Relaxed structures: Zr6AuGa

In Zr6AuGa, one Ga atom in 4 was replaced by Al, Si or Zn. All runs used one cell of 32 atoms, in which the atoms and the lattice relaxed.

Zr6AuGa (Pm-3), relaxed in r2SCAN+SOC:
{"group": "Pm-3", "cell": {"a": 5.491}, "sites": [["Au", "1a", 0, 0, 0], ["Ga", "1b", 0.5, 0.5, 0.5], ["Zr", "6f", 0, 0.5, 0.2483]]}

Zr6AuGa (Pm-3), relaxed in HSE06:
{"group": "Pm-3", "cell": {"a": 5.496}, "sites": [["Au", "1a", 0, 0, 0], ["Ga", "1b", 0.5, 0.5, 0.5], ["Zr", "6f", 0, 0.5, 0.2475]]}

Zr6AuGa (Pm-3), relaxed in HSE12:
{"group": "Pm-3", "cell": {"a": 5.502}, "sites": [["Au", "1a", 0, 0, 0], ["Ga", "1b", 0.5, 0.5, 0.5], ["Zr", "6f", 0, 0.5, 0.247]]}

Al substituting for Ga in Zr6AuGa (Pm-3), 1 in 4, relaxed in r2SCAN:
{"group": "Im-3", "cell": {"a": 10.999}, "sites": [["Al", "2a", 0, 0, 0], ["Au", "8c", 0.25, 0.25, 0.25], ["Ga", "6b", 0, 0, 0.5], ["Zr", "24g", 0, 0.2503, 0.3743], ["Zr", "24g", 0, 0.2505, 0.126]]}

Al substituting for Ga in Zr6AuGa (Pm-3), 1 in 4, relaxed in PBEsol:
{"group": "Im-3", "cell": {"a": 10.868}, "sites": [["Al", "2a", 0, 0, 0], ["Au", "8c", 0.25, 0.25, 0.25], ["Ga", "6b", 0, 0, 0.5], ["Zr", "24g", 0, 0.2502, 0.3746], ["Zr", "24g", 0, 0.2507, 0.1257]]}

Al substituting for Ga in Zr6AuGa (Pm-3), 1 in 4, relaxed in r2SCAN+SOC:
{"group": "Im-3", "cell": {"a": 10.991}, "sites": [["Al", "2a", 0, 0, 0], ["Au", "8c", 0.25, 0.25, 0.25], ["Ga", "6b", 0, 0, 0.5], ["Zr", "24g", 0, 0.2503, 0.3742], ["Zr", "24g", 0, 0.2505, 0.1261]]}

Al substituting for Ga in Zr6AuGa (Pm-3), 1 in 4, relaxed in HSE06:
{"group": "Im-3", "cell": {"a": 10.998}, "sites": [["Al", "2a", 0, 0, 0], ["Au", "8c", 0.25, 0.25, 0.25], ["Ga", "6b", 0, 0, 0.5], ["Zr", "24g", 0, 0.2504, 0.3737], ["Zr", "24g", 0, 0.2504, 0.1264]]}

Al substituting for Ga in Zr6AuGa (Pm-3), 1 in 4, relaxed in HSE12:
{"group": "Im-3", "cell": {"a": 11.01}, "sites": [["Al", "2a", 0, 0, 0], ["Au", "8c", 0.25, 0.25, 0.25], ["Ga", "6b", 0, 0, 0.5], ["Zr", "24g", 0, 0.2504, 0.1266], ["Zr", "24g", 0, 0.2504, 0.3734]]}

Si substituting for Ga in Zr6AuGa (Pm-3), 1 in 4, relaxed in r2SCAN:
{"group": "Im-3", "cell": {"a": 10.974}, "sites": [["Au", "8c", 0.25, 0.25, 0.25], ["Ga", "6b", 0, 0, 0.5], ["Si", "2a", 0, 0, 0], ["Zr", "24g", 0, 0.2476, 0.1256], ["Zr", "24g", 0, 0.25, 0.3744]]}

Si substituting for Ga in Zr6AuGa (Pm-3), 1 in 4, relaxed in PBEsol:
{"group": "Im-3", "cell": {"a": 10.844}, "sites": [["Au", "8c", 0.25, 0.25, 0.25], ["Ga", "6b", 0, 0, 0.5], ["Si", "2a", 0, 0, 0], ["Zr", "24g", 0, 0.2476, 0.1253], ["Zr", "24g", 0, 0.25, 0.3746]]}

Si substituting for Ga in Zr6AuGa (Pm-3), 1 in 4, relaxed in r2SCAN+SOC:
{"group": "Im-3", "cell": {"a": 10.966}, "sites": [["Au", "8c", 0.25, 0.25, 0.25], ["Ga", "6b", 0, 0, 0.5], ["Si", "2a", 0, 0, 0], ["Zr", "24g", 0, 0.2477, 0.1257], ["Zr", "24g", 0, 0.2501, 0.3743]]}

Si substituting for Ga in Zr6AuGa (Pm-3), 1 in 4, relaxed in HSE06:
{"group": "Im-3", "cell": {"a": 10.969}, "sites": [["Au", "8c", 0.25, 0.25, 0.25], ["Ga", "6b", 0, 0, 0.5], ["Si", "2a", 0, 0, 0], ["Zr", "24g", 0, 0.2475, 0.1261], ["Zr", "24g", 0, 0.2501, 0.3739]]}

Si substituting for Ga in Zr6AuGa (Pm-3), 1 in 4, relaxed in HSE12:
{"group": "Im-3", "cell": {"a": 10.976}, "sites": [["Au", "8c", 0.25, 0.25, 0.25], ["Ga", "6b", 0, 0, 0.5], ["Si", "2a", 0, 0, 0], ["Zr", "24g", 0, 0.2477, 0.1262], ["Zr", "24g", 0, 0.2502, 0.3736]]}

Zn substituting for Ga in Zr6AuGa (Pm-3), 1 in 4, relaxed in r2SCAN:
{"group": "Im-3", "cell": {"a": 10.991}, "sites": [["Au", "8c", 0.25, 0.25, 0.25], ["Ga", "6b", 0, 0, 0.5], ["Zn", "2a", 0, 0, 0], ["Zr", "24g", 0, 0.2501, 0.3742], ["Zr", "24g", 0, 0.2502, 0.1257]]}

Zn substituting for Ga in Zr6AuGa (Pm-3), 1 in 4, relaxed in PBEsol:
{"group": "Im-3", "cell": {"a": 10.861}, "sites": [["Au", "8c", 0.25, 0.25, 0.25], ["Ga", "6b", 0, 0, 0.5], ["Zn", "2a", 0, 0, 0], ["Zr", "24g", 0, 0.2501, 0.3745], ["Zr", "24g", 0, 0.2504, 0.1253]]}

Zn substituting for Ga in Zr6AuGa (Pm-3), 1 in 4, relaxed in r2SCAN+SOC:
{"group": "Im-3", "cell": {"a": 10.983}, "sites": [["Au", "8c", 0.25, 0.25, 0.25], ["Ga", "6b", 0, 0, 0.5], ["Zn", "2a", 0, 0, 0], ["Zr", "24g", 0, 0.2501, 0.3742], ["Zr", "24g", 0, 0.2502, 0.1258]]}

Zn substituting for Ga in Zr6AuGa (Pm-3), 1 in 4, relaxed in HSE06:
{"group": "Im-3", "cell": {"a": 10.997}, "sites": [["Au", "8c", 0.25, 0.25, 0.25], ["Ga", "6b", 0, 0, 0.5], ["Zn", "2a", 0, 0, 0], ["Zr", "24g", 0, 0.2501, 0.3738], ["Zr", "24g", 0, 0.2502, 0.1263]]}

Zn substituting for Ga in Zr6AuGa (Pm-3), 1 in 4, relaxed in HSE12:
{"group": "Im-3", "cell": {"a": 11.011}, "sites": [["Au", "8c", 0.25, 0.25, 0.25], ["Ga", "6b", 0, 0, 0.5], ["Zn", "2a", 0, 0, 0], ["Zr", "24g", 0, 0.2501, 0.1265], ["Zr", "24g", 0, 0.2501, 0.3735]]}
